Relaxed structures: I-42d CuInS2(110) on Pnma Sb2S3(100)

2 cells of CuInS2(110) on 2 of Sb2S3(100), with [1-10] along [010]; the film is strained by +1.1% and −1.2% in the plane and −0.1% along its normal. The learned potential PET-MAD placed the film on the substrate, for up to three pairs of terminations. DFT then relaxed up to 6 Å on each side of the interface, with the rest of the substrate held and the rest of the film rigid, and the same atoms of each slab alone.

The strained slab of I-42d CuInS2(110) alone (24 Cu, 24 In and 48 S atoms), relaxed in r2SCAN+rVV10:
96
Lattice="7.6777 0 0 0 11.2201 0 0 0 35.84" pbc="T T F"
S 2.61 5.087 7.041
S 6.449 10.697 7.041
S 6.745 5.016 7.154
S 2.906 10.626 7.154
Cu 0.915 3.938 7.829
In 4.598 4.027 7.757
Cu 4.754 9.548 7.829
In 0.759 9.637 7.758
Cu 6.677 0.59 9.005
Cu 2.838 6.2 9.006
S 0.769 2.126 9.104
S 4.608 7.736 9.104
In 2.882 0.814 9.181
In 6.721 6.424 9.181
S 4.94 2.158 9.313
S 1.101 7.768 9.313
S 2.927 4.99 11
S 6.766 10.6 11
In 0.882 3.578 11.123
Cu 4.753 3.584 11.115
Cu 0.914 9.194 11.115
In 4.721 9.188 11.123
S 6.547 5.017 11.242
S 2.708 10.627 11.242
S 4.626 2.192 12.955
S 0.787 7.802 12.955
Cu 2.816 0.78 13.067
In 6.66 0.778 13.067
In 2.821 6.388 13.067
Cu 6.655 6.391 13.067
S 1.011 2.198 13.179
S 4.85 7.808 13.179
S 6.772 5.002 14.894
S 2.933 10.612 14.894
Cu 0.898 3.584 15.013
In 4.74 3.585 15.007
In 0.901 9.195 15.007
Cu 4.737 9.194 15.013
S 2.706 4.998 15.121
S 6.545 10.608 15.121
S 0.787 2.192 16.838
S 4.626 7.802 16.838
In 2.821 0.778 16.951
Cu 6.655 0.78 16.95
Cu 2.816 6.391 16.95
In 6.66 6.388 16.951
S 4.85 2.198 17.063
S 1.011 7.808 17.063
S 2.933 5.002 18.778
S 6.772 10.612 18.778
In 0.901 3.585 18.891
Cu 4.737 3.584 18.897
Cu 0.898 9.194 18.897
In 4.74 9.195 18.891
S 6.545 4.998 19.005
S 2.706 10.608 19.005
S 4.626 2.192 20.722
S 0.787 7.802 20.722
Cu 2.816 0.78 20.834
In 6.66 0.778 20.834
In 2.821 6.388 20.834
Cu 6.655 6.391 20.834
S 1.011 2.198 20.946
S 4.85 7.808 20.946
S 6.772 5.002 22.662
S 2.933 10.612 22.662
Cu 0.898 3.584 22.78
In 4.74 3.585 22.774
In 0.901 9.195 22.774
Cu 4.737 9.194 22.78
S 2.706 4.998 22.888
S 6.545 10.608 22.888
S 0.798 2.208 24.598
S 4.636 7.818 24.598
In 2.804 0.763 24.721
Cu 6.672 0.79 24.727
Cu 2.833 6.4 24.727
In 6.643 6.373 24.721
S 4.84 2.185 24.832
S 1.001 7.795 24.832
S 3.024 4.958 26.513
S 6.862 10.568 26.513
In 0.973 3.62 26.655
S 6.534 4.924 26.734
In 4.812 9.23 26.655
S 2.695 10.534 26.734
Cu 4.758 3.37 26.825
Cu 0.919 8.98 26.825
Cu 2.849 1.141 27.993
Cu 6.688 6.751 27.993
In 6.521 1.222 28.056
In 2.682 6.832 28.056
S 0.987 2.21 28.673
S 4.825 7.82 28.673
S 4.55 2.281 28.806
S 0.711 7.891 28.806
